Relaxed structures from a DFT study of a Ge dangling bond (backed by two Ge and one O) near the interface of Al2O3 on Ge(001)

They can include metastable forms and reference structures, such as a clean host or a free molecule. Learned potentials proposed many of the starting structures, and made any amorphous part.

A reaction's end (Al52Ge96H4O90, charge +1, net moment 1 μB), relaxed in r2SCAN:
242
Lattice="11.3521 0 0 0 11.3521 0 0.9681 0.4424 29.8057" pbc="T T T"
O 8.486 8.791 0.097
Ge 1.965 2.284 0.496
Ge 4.418 4.255 0.45
Ge 7.473 1.429 0.585
Ge 10.475 4.953 0.711
Ge 1.042 6.535 0.791
Ge 7.315 7.584 0.851
Ge 9.885 9.708 0.888
H 3.121 2.018 1.49
Ge 5.917 2.84 1.885
Ge 0.152 3.114 1.931
Ge 3.725 10.933 1.893
Ge 3.06 5.722 1.95
Ge 8.719 5.899 2.093
Ge 0.212 8.424 2.108
Ge 5.629 8.902 2.104
Ge 8.707 0.044 2.153
Ge 7.299 4.324 3.332
Ge 1.794 9.973 3.267
Ge 4.602 1.37 3.413
Ge 10.247 1.498 3.356
Ge 1.737 4.272 3.447
Ge 4.46 7.163 3.397
Ge 10.151 7.169 3.624
Ge 7.325 9.973 3.567
Ge 0.371 0.077 4.743
Ge 3.155 2.823 4.818
Ge 8.794 2.927 4.774
Ge 5.926 5.749 4.8
Ge 3.066 8.56 4.849
Ge 0.306 5.697 4.882
Ge 6.002 0.099 4.957
Ge 8.768 8.601 4.984
Ge 4.53 4.314 6.224
Ge 4.52 9.993 6.249
Ge 10.259 10.063 6.242
Ge 1.724 1.467 6.261
Ge 7.43 1.531 6.297
Ge 10.205 4.308 6.251
Ge 7.329 7.143 6.296
Ge 1.673 7.159 6.295
Ge 0.278 2.899 7.666
Ge 5.966 2.94 7.681
Ge 3.123 5.735 7.672
Ge 8.798 5.739 7.677
Ge 0.265 8.605 7.689
Ge 5.929 8.597 7.69
Ge 3.132 11.407 7.687
Ge 8.852 11.463 7.701
Ge 4.555 1.494 9.094
Ge 10.244 1.517 9.127
Ge 1.698 4.329 9.093
Ge 7.397 4.336 9.096
Ge 4.524 7.174 9.085
Ge 10.196 7.177 9.11
Ge 1.7 10.012 9.083
Ge 7.385 10.023 9.082
Ge 3.098 2.886 10.518
Ge 8.801 2.924 10.533
Ge 5.984 5.783 10.473
Ge 11.645 5.769 10.532
Ge 3.097 8.593 10.495
Ge 8.779 8.608 10.534
Ge 6 11.463 10.537
Ge 11.679 11.452 10.511
Ge 4.561 4.353 11.821
Ge 10.249 4.309 11.939
Ge 4.506 10.033 11.866
Ge 10.229 10.073 11.88
Ge 1.699 1.478 12.002
Ge 7.428 1.52 12.002
Ge 1.694 7.227 11.96
Ge 7.341 7.182 11.952
Ge 5.935 3.001 13.316
Ge 3.173 5.743 13.256
Ge 8.834 5.756 13.319
Ge 5.867 8.639 13.314
Ge 11.564 2.84 13.449
Ge 11.62 8.728 13.353
Ge 3.144 11.395 13.404
Ge 8.944 11.48 13.413
Ge 1.801 4.289 14.642
Ge 7.352 10.065 14.608
Ge 4.649 1.458 14.739
Ge 4.465 7.182 14.747
Ge 10.193 7.275 14.689
Ge 7.456 4.308 14.756
Ge 1.631 10.125 14.906
Ge 10.131 1.607 15.111
Ge 11.762 5.853 15.842
Ge 6.44 0.45 16.002
Ge 6.267 6.046 15.995
Ge 8.565 8.559 16.032
Ge 3.11 2.778 16.107
Ge 2.765 8.337 16.165
Ge 7.874 2.467 16.402
Ge 0.573 0.442 16.58
O 7.47 7.225 16.672
O 1.485 7.045 16.828
H 11.041 5.16 17.011
O 1.765 1.904 17.093
O 6.367 3.138 17.371
O 9.105 9.494 17.375
H 5.931 11.503 17.4
O 3.582 9.116 17.459
O 3.579 3.549 17.643
O 5.77 5.848 17.718
O 8.695 2.321 18.055
O 11.704 11.007 18.091
O 6.473 9.148 18.184
Al 5.233 4.23 18.401
Al 1.837 3.158 18.577
Al 0.988 6.763 18.598
Al 6.593 7.347 18.556
Al 4.78 9.176 18.686
O 1.685 5.094 18.814
Al 7.044 2.42 18.995
O 11.406 3.067 18.978
Al 8.346 9.373 18.984
O 5.769 1.288 19.215
O 1.271 8.337 19.182
O 10.748 6.214 19.336
O 8.137 7.578 19.39
Al 11.694 9.784 19.393
Al 9.866 2.226 19.539
O 5.057 7.682 19.579
O 6.598 3.967 19.718
O 4.359 4.788 19.829
O 10.057 9.171 19.833
O 4.45 10.402 19.914
Al 11.198 4.586 20.041
O 7.7 10.666 20.031
O 2.49 3.02 20.224
Al 6.015 11.299 20.211
Al 2.706 4.939 20.341
Al 9.783 7.444 20.331
O 8.103 1.903 20.354
O 10.255 0.701 20.549
O 9.769 3.742 20.687
O 1.353 10.707 20.696
Al 5.624 4.439 21.136
O 2.957 6.592 21.084
Al 3.094 10.491 21.084
Al 8.532 0.32 21.345
O 1.058 4.982 21.29
Al 4.529 7.514 21.277
Al 8.415 3.125 21.623
Al 11.611 0.45 21.651
O 5.656 6.136 21.7
O 11.171 7.405 21.721
O 8.777 6.996 21.821
Al 2.727 2.398 21.867
Al 1.399 6.636 21.929
O 3.454 0.666 22.012
O 3.512 9.015 22.006
O 6.269 11.539 21.98
O 4.569 3.308 22.056
O 6.242 8.526 22.1
O 0.963 1.907 22.311
O 7.263 4.22 22.339
Al 7.073 6.992 22.284
O 8.816 1.669 22.58
O 8.494 10.345 22.666
Al 4.918 0.626 23.056
Al 10.041 7.134 23.058
Al 6.759 9.877 23.105
O 11.264 10.898 23.159
O 2.574 3.264 23.488
O 1.732 6.734 23.59
Al 4.296 3.483 23.804
Al 3.855 9.102 23.761
O 5.126 10.404 23.87
Al 0.887 2.719 24.023
O 7.397 6.456 23.955
Al 9.742 10.265 23.959
Al 7.119 4.598 24.102
O 10.387 5.81 24.222
O 10.003 8.484 24.192
Al 8.874 1.843 24.293
O 4.842 1.855 24.308
O 10.303 2.909 24.409
O 4.458 7.63 24.356
O 5.308 4.793 24.517
O 7.389 2.778 24.585
O 2.605 10.064 24.649
Al 1.046 10.922 24.554
Al 12.133 5.955 24.718
O 7.157 9.133 24.83
O 1.308 1.255 25.036
O 9.043 11.575 25.007
O 0.868 4.263 25.166
Al 9.955 4.417 25.378
Al 4.916 6.375 25.408
Al 7.664 7.479 25.377
O 11.266 10.077 25.622
O 8.18 4.737 25.67
Al 5.205 1.513 26.047
Al 10.725 8.294 25.958
O 12.014 7.016 26.13
O 6.599 0.407 26.192
Al 7.34 3.267 26.343
Al 6.439 9.999 26.251
O 9.055 7.663 26.432
Al 3.264 10.193 26.381
O 3.747 0.627 26.46
O 6.348 6.899 26.46
O 2.781 3.13 26.624
Al 2.135 1.473 26.684
O 3.759 5.945 26.674
O 5.691 3.012 26.824
Al 8.426 11.703 26.758
O 8.553 2.168 26.918
Al 0.924 3.863 26.943
O 10.47 4.049 27.035
O 2.759 8.554 26.953
O 4.902 9.631 26.959
Al 2.128 6.885 27.25
O 7.929 9.988 27.329
O 1.736 11.046 27.277
O 12.008 2.196 27.534
Al 3.45 4.424 27.547
Al 11.313 10.586 27.471
O 10.032 0.413 27.588
O 10.723 8.928 27.689
Al 10.189 2.29 27.771
O 1.764 5.136 27.822
Al 8.992 8.69 27.969
Al 6.396 6.835 28.265
Al 3.878 8.625 28.419
O 6.334 5.205 28.893
O 7.953 7.536 28.917
O 2.497 7.379 28.963
H 10.94 5.065 29.125
O 5.206 7.748 29.056
Al 2.185 11.114 29.055
O 2.756 1.38 29.238
O 3.914 3.955 29.272
O 11.818 10.793 29.345
O 7.382 0.8 29.413
O 9.683 2.625 29.446
O 3.371 9.968 29.417
Ge 6.04 10.948 29.523

A reaction's end (Al52Ge96H4O90, charge +1, net moment 1 μB), relaxed in r2SCAN:
242
Lattice="11.3521 0 0 0 11.3521 0 0.9681 0.4424 29.8057" pbc="T T T"
O 8.523 8.749 0.088
Ge 5.016 10.571 0.407
Ge 2.064 1.956 0.516
Ge 4.399 4.23 0.473
Ge 7.482 1.423 0.678
Ge 10.591 4.878 0.713
Ge 1.073 6.541 0.802
Ge 7.462 7.444 0.824
Ge 9.88 9.709 0.869
Ge 3.357 0.318 1.887
Ge 5.979 2.938 1.917
Ge 0.298 3.04 1.907
Ge 3.079 5.743 1.95
Ge 5.83 8.8 1.967
Ge 8.852 5.854 2.094
Ge 0.247 8.475 2.071
Ge 8.777 0.067 2.189
Ge 1.76 10.127 3.21
Ge 4.468 7.259 3.322
Ge 10.287 1.561 3.377
Ge 7.343 4.414 3.362
Ge 4.637 1.599 3.492
Ge 1.759 4.312 3.455
Ge 7.331 10.006 3.53
Ge 10.188 7.236 3.612
Ge 0.366 0.139 4.771
Ge 8.806 2.982 4.78
Ge 5.935 5.86 4.776
Ge 3.085 8.688 4.759
Ge 5.983 0.137 4.91
Ge 3.162 2.952 4.901
Ge 0.316 5.751 4.869
Ge 8.771 8.653 4.969
Ge 4.563 4.432 6.247
Ge 1.701 7.249 6.229
Ge 4.52 10.057 6.237
Ge 10.255 10.113 6.242
Ge 1.735 1.526 6.278
Ge 7.422 1.57 6.265
Ge 10.219 4.366 6.251
Ge 7.345 7.205 6.297
Ge 8.842 0.161 7.69
Ge 0.285 2.958 7.672
Ge 5.981 2.997 7.666
Ge 3.132 5.839 7.662
Ge 8.807 5.789 7.676
Ge 0.278 8.652 7.665
Ge 5.936 8.658 7.68
Ge 3.142 11.46 7.692
Ge 4.566 1.552 9.088
Ge 10.241 1.568 9.118
Ge 1.71 4.401 9.077
Ge 7.41 4.38 9.094
Ge 4.535 7.244 9.09
Ge 10.211 7.227 9.099
Ge 1.704 10.057 9.075
Ge 7.386 10.077 9.08
Ge 6.005 0.163 10.535
Ge 3.102 2.944 10.504
Ge 8.807 2.967 10.536
Ge 5.989 5.827 10.463
Ge 11.651 5.817 10.53
Ge 3.099 8.645 10.499
Ge 8.785 8.654 10.525
Ge 11.676 11.494 10.497
Ge 4.568 4.396 11.817
Ge 10.257 4.351 11.938
Ge 7.349 7.22 11.944
Ge 4.51 10.08 11.865
Ge 10.233 10.114 11.876
Ge 1.699 1.522 11.986
Ge 7.434 1.56 12.004
Ge 1.7 7.268 11.961
Ge 5.938 3.039 13.314
Ge 3.176 5.777 13.255
Ge 8.835 5.789 13.319
Ge 5.869 8.672 13.307
Ge 11.62 8.763 13.349
Ge 11.567 2.871 13.446
Ge 3.141 11.436 13.395
Ge 8.946 11.513 13.413
Ge 1.807 4.313 14.639
Ge 7.358 10.088 14.604
Ge 4.653 1.489 14.73
Ge 4.472 7.21 14.747
Ge 10.197 7.306 14.688
Ge 7.464 4.33 14.759
Ge 1.637 10.15 14.903
Ge 10.137 1.632 15.116
Ge 11.765 5.875 15.835
Ge 6.438 0.47 15.994
Ge 6.269 6.062 15.993
Ge 8.562 8.579 16.034
Ge 3.112 2.793 16.106
Ge 2.764 8.354 16.166
Ge 7.879 2.478 16.402
Ge 0.575 0.448 16.581
O 7.472 7.24 16.666
O 1.492 7.054 16.829
H 11.038 5.18 16.998
O 1.767 1.911 17.087
O 6.369 3.137 17.371
O 9.098 9.51 17.38
H 5.929 11.526 17.394
O 3.576 9.132 17.463
O 3.584 3.549 17.645
O 5.778 5.85 17.716
O 8.693 2.314 18.057
O 11.709 11.001 18.087
O 6.466 9.148 18.188
Al 5.237 4.23 18.403
Al 1.833 3.149 18.579
Al 0.99 6.754 18.601
Al 6.589 7.35 18.56
Al 4.774 9.175 18.691
O 1.683 5.083 18.809
Al 7.042 2.405 18.996
O 11.401 3.054 18.978
Al 8.349 9.369 18.993
O 5.774 1.263 19.205
O 1.271 8.329 19.184
O 10.746 6.204 19.331
O 8.135 7.574 19.388
Al 11.694 9.778 19.393
Al 9.861 2.212 19.543
O 5.049 7.675 19.577
O 6.591 3.951 19.721
O 4.356 4.778 19.83
O 10.059 9.159 19.834
O 4.446 10.393 19.925
Al 11.19 4.574 20.039
O 7.698 10.651 20.047
O 2.487 3.004 20.225
Al 6.014 11.286 20.222
Al 2.701 4.921 20.342
Al 9.781 7.43 20.333
O 8.099 1.887 20.357
O 10.252 0.687 20.552
O 9.761 3.732 20.685
O 1.35 10.696 20.697
Al 5.617 4.421 21.141
O 2.947 6.572 21.086
Al 3.088 10.474 21.092
O 1.053 4.962 21.286
Al 4.519 7.494 21.272
Al 8.531 11.655 21.359
Al 8.409 3.111 21.624
Al 11.606 0.437 21.657
O 5.649 6.12 21.698
O 11.162 7.376 21.721
O 8.77 6.966 21.816
Al 2.715 2.383 21.875
Al 1.391 6.61 21.934
O 3.443 0.649 22.019
O 3.506 8.987 22.003
O 6.261 11.526 21.992
O 4.561 3.292 22.062
O 6.238 8.508 22.11
O 0.955 1.892 22.323
O 7.254 4.202 22.341
Al 7.067 6.973 22.286
O 8.815 1.66 22.582
O 8.492 10.329 22.682
Al 4.903 0.6 23.066
Al 10.031 7.095 23.059
Al 6.754 9.859 23.12
O 11.258 10.881 23.157
O 2.567 3.246 23.497
O 1.715 6.701 23.596
Al 4.289 3.456 23.813
Al 3.845 9.062 23.759
O 5.105 10.374 23.869
O 7.391 6.432 23.955
Al 9.749 10.24 23.981
Al 0.889 2.687 24.052
Al 7.108 4.576 24.105
O 10.378 5.776 24.233
O 9.995 8.446 24.183
O 4.823 1.827 24.318
Al 8.859 1.825 24.296
O 10.286 2.887 24.439
O 4.438 7.594 24.38
O 5.301 4.767 24.524
O 7.367 2.753 24.586
O 2.579 10.006 24.639
Al 1.038 10.901 24.557
Al 12.126 5.914 24.729
O 7.133 9.112 24.843
O 9.016 11.559 25.008
O 1.31 1.222 25.051
O 0.87 4.229 25.188
Al 9.93 4.395 25.402
Al 4.902 6.336 25.432
Al 7.644 7.459 25.375
O 11.21 10.058 25.588
O 8.151 4.708 25.682
Al 10.72 8.245 25.945
Al 5.164 1.467 26.061
O 12.017 6.965 26.15
O 6.569 11.728 26.195
Al 7.295 3.238 26.343
Al 6.416 9.968 26.279
O 9.046 7.628 26.415
Al 3.239 10.132 26.363
O 3.717 0.564 26.457
O 6.338 6.879 26.472
Al 2.117 1.425 26.749
O 2.765 3.078 26.65
O 3.773 5.867 26.713
Al 8.385 11.673 26.748
O 5.639 2.983 26.829
O 8.497 2.143 26.942
Al 0.916 3.827 26.963
O 2.758 8.493 26.966
O 4.875 9.591 26.971
O 10.451 4.046 27.059
O 1.69 10.957 27.229
Al 2.15 6.816 27.268
O 7.908 9.953 27.336
Al 11.259 10.565 27.436
O 11.938 2.154 27.494
Al 3.483 4.326 27.596
O 9.979 11.736 27.589
O 10.711 8.898 27.664
Al 10.141 2.268 27.77
O 1.789 5.068 27.874
Al 8.98 8.657 27.943
Al 6.396 6.818 28.276
Al 3.889 8.608 28.433
O 6.248 5.179 28.873
O 8.004 7.449 28.903
H 5.544 10.536 28.855
O 2.615 1.349 28.994
O 2.556 7.314 28.973
Al 2.137 11.029 28.994
H 10.967 5.048 29.15
O 5.253 7.781 29.081
O 11.771 10.791 29.31
O 9.625 2.596 29.445
O 3.967 3.759 29.366
O 3.299 9.909 29.464
O 7.321 0.746 29.668

A reaction's end (Al52Ge96H4O90, charge +1, net moment 1 μB), relaxed in r2SCAN:
242
Lattice="11.3521 0 0 0 11.3521 0 0.9681 0.4424 29.8057" pbc="T T T"
O 8.464 8.727 0.143
Ge 4.393 4.224 0.492
Ge 7.474 1.429 0.585
Ge 2.147 1.884 0.564
Ge 10.689 4.819 0.716
Ge 7.681 7.204 0.71
Ge 1.11 6.548 0.811
Ge 9.867 9.695 0.894
H 6.295 7.603 1.382
Ge 3.476 0.157 1.861
Ge 5.955 2.888 1.898
Ge 0.359 2.983 1.929
Ge 3.091 5.752 1.986
Ge 5.492 9.114 1.982
Ge 8.726 0.075 2.149
Ge 0.25 8.473 2.087
Ge 8.965 5.727 2.17
Ge 1.745 10.153 3.223
Ge 10.25 1.556 3.36
Ge 7.297 4.38 3.356
Ge 4.44 7.305 3.361
Ge 4.591 1.571 3.486
Ge 1.756 4.315 3.474
Ge 7.278 10.004 3.492
Ge 10.199 7.246 3.636
Ge 0.321 0.141 4.771
Ge 8.779 2.975 4.782
Ge 5.917 5.871 4.771
Ge 3.031 8.701 4.795
Ge 5.967 0.148 4.91
Ge 3.155 2.952 4.909
Ge 0.309 5.749 4.891
Ge 8.732 8.661 4.948
Ge 4.501 10.066 6.241
Ge 10.221 10.109 6.241
Ge 1.709 1.526 6.271
Ge 7.404 1.568 6.278
Ge 4.551 4.435 6.251
Ge 10.196 4.362 6.254
Ge 1.676 7.249 6.262
Ge 7.33 7.206 6.293
Ge 3.12 0.114 7.693
Ge 8.822 0.158 7.698
Ge 0.267 2.956 7.673
Ge 5.966 3.001 7.673
Ge 3.121 5.839 7.674
Ge 8.79 5.792 7.677
Ge 5.917 8.66 7.677
Ge 11.597 8.655 7.676
Ge 4.545 1.556 9.089
Ge 10.225 1.566 9.12
Ge 1.692 4.4 9.08
Ge 7.395 4.384 9.097
Ge 4.522 7.248 9.095
Ge 10.187 7.227 9.109
Ge 1.684 10.06 9.075
Ge 7.365 10.076 9.085
Ge 5.984 0.165 10.536
Ge 3.085 2.947 10.508
Ge 8.793 2.969 10.536
Ge 5.975 5.831 10.468
Ge 11.635 5.818 10.532
Ge 3.082 8.65 10.499
Ge 8.764 8.655 10.531
Ge 11.661 11.496 10.501
Ge 4.553 4.399 11.818
Ge 10.243 4.351 11.939
Ge 4.493 10.083 11.868
Ge 10.218 10.115 11.878
Ge 1.685 1.523 11.989
Ge 7.419 1.562 12.001
Ge 7.334 7.221 11.95
Ge 1.686 7.27 11.961
Ge 5.927 3.041 13.312
Ge 3.163 5.781 13.256
Ge 8.823 5.791 13.319
Ge 5.854 8.675 13.309
Ge 11.554 2.874 13.447
Ge 11.608 8.765 13.351
Ge 3.128 11.439 13.398
Ge 8.931 11.515 13.412
Ge 1.795 4.316 14.639
Ge 7.345 10.089 14.604
Ge 4.644 1.491 14.729
Ge 4.461 7.212 14.747
Ge 10.187 7.307 14.688
Ge 7.454 4.331 14.758
Ge 1.626 10.152 14.903
Ge 10.128 1.63 15.114
Ge 11.755 5.878 15.836
Ge 6.43 0.473 15.994
Ge 6.259 6.063 15.99
Ge 8.554 8.581 16.032
Ge 3.104 2.797 16.101
Ge 2.759 8.358 16.166
Ge 7.877 2.478 16.401
Ge 0.569 0.453 16.582
O 7.461 7.243 16.667
O 1.486 7.058 16.827
H 11.031 5.186 17.003
O 1.764 1.913 17.086
O 6.367 3.134 17.37
O 9.095 9.511 17.377
H 5.919 11.531 17.394
O 3.575 9.137 17.46
O 3.581 3.551 17.642
O 5.772 5.85 17.714
O 8.693 2.316 18.056
O 11.707 11.008 18.09
O 6.467 9.155 18.188
Al 5.237 4.229 18.399
Al 1.835 3.153 18.576
Al 0.991 6.758 18.598
Al 6.589 7.353 18.552
Al 4.774 9.179 18.687
O 1.687 5.089 18.808
Al 7.044 2.408 18.997
O 11.403 3.061 18.975
Al 8.346 9.373 18.989
O 5.773 1.27 19.214
O 1.271 8.333 19.181
O 10.748 6.206 19.327
O 8.134 7.577 19.386
Al 11.694 9.782 19.392
Al 9.865 2.218 19.54
O 5.048 7.678 19.57
O 6.596 3.956 19.714
O 4.358 4.775 19.828
O 10.058 9.164 19.83
O 4.446 10.395 19.925
Al 11.194 4.579 20.039
O 7.699 10.656 20.045
O 2.487 3.007 20.223
Al 6.013 11.288 20.223
Al 2.705 4.925 20.339
Al 9.785 7.435 20.325
O 8.103 1.89 20.358
O 10.258 0.692 20.55
O 9.767 3.733 20.687
O 1.35 10.697 20.7
Al 5.622 4.421 21.134
O 2.956 6.576 21.084
Al 3.088 10.474 21.093
O 1.058 4.969 21.285
Al 4.527 7.499 21.268
Al 8.543 11.66 21.352
Al 8.418 3.11 21.626
Al 11.611 0.443 21.659
O 5.655 6.122 21.687
O 11.173 7.384 21.708
O 8.781 6.975 21.811
Al 2.718 2.385 21.871
Al 1.399 6.619 21.929
O 3.442 0.649 22.021
O 3.509 8.99 22.008
O 6.254 11.517 21.996
O 4.569 3.289 22.057
O 6.238 8.509 22.097
O 0.959 1.899 22.321
O 7.258 4.203 22.331
Al 7.075 6.976 22.266
O 8.824 1.658 22.585
O 8.494 10.333 22.672
Al 10.048 7.106 23.049
Al 4.899 0.598 23.071
Al 6.752 9.866 23.099
O 11.26 10.894 23.163
O 2.574 3.251 23.491
O 1.718 6.719 23.592
Al 4.295 3.456 23.806
Al 3.842 9.061 23.766
O 7.391 6.431 23.933
O 5.107 10.372 23.877
Al 9.746 10.249 23.97
Al 0.896 2.695 24.05
Al 7.11 4.579 24.092
O 10.391 5.789 24.229
O 10.025 8.463 24.163
O 4.823 1.827 24.32
Al 8.868 1.829 24.302
O 10.295 2.897 24.434
O 4.438 7.592 24.384
O 5.304 4.766 24.517
O 7.371 2.758 24.574
O 2.58 10.015 24.645
Al 1.039 10.911 24.564
Al 12.138 5.926 24.728
O 7.139 9.115 24.821
O 9.021 11.559 25.014
O 1.319 1.232 25.052
O 0.889 4.241 25.183
Al 7.637 7.459 25.346
Al 9.935 4.408 25.392
Al 4.899 6.328 25.43
O 11.222 10.063 25.604
O 8.156 4.717 25.668
Al 10.736 8.257 25.93
Al 5.165 1.479 26.063
O 6.574 0.389 26.195
O 12.03 6.978 26.152
Al 6.41 9.98 26.241
Al 7.305 3.244 26.328
O 9.05 7.641 26.362
Al 3.238 10.145 26.369
O 3.719 0.576 26.469
O 6.348 6.865 26.453
O 2.772 3.088 26.668
O 3.784 5.867 26.727
Al 2.118 1.435 26.756
O 5.656 2.988 26.829
Al 8.388 11.686 26.761
O 8.527 2.159 26.906
O 4.882 9.602 26.95
Al 0.925 3.843 26.959
O 10.463 4.071 27.047
O 2.766 8.502 26.97
O 1.688 10.967 27.239
Al 2.165 6.826 27.278
O 7.891 9.951 27.324
O 11.939 2.168 27.48
Al 11.257 10.563 27.452
Al 3.482 4.331 27.626
O 9.98 11.741 27.606
O 10.688 8.896 27.67
Al 10.153 2.289 27.759
O 1.791 5.083 27.884
Al 8.959 8.649 27.882
Al 6.413 6.79 28.253
Al 3.934 8.619 28.411
O 8.079 7.363 28.826
O 6.245 5.176 28.889
O 2.583 1.35 29.025
O 2.609 7.315 28.982
O 5.319 7.814 29.045
Al 2.14 11.022 29.003
H 10.974 5.045 29.185
O 11.775 10.738 29.32
O 7.375 0.805 29.445
O 9.656 2.65 29.43
O 3.97 3.749 29.386
O 3.35 9.93 29.43
Ge 5.967 11.001 29.649
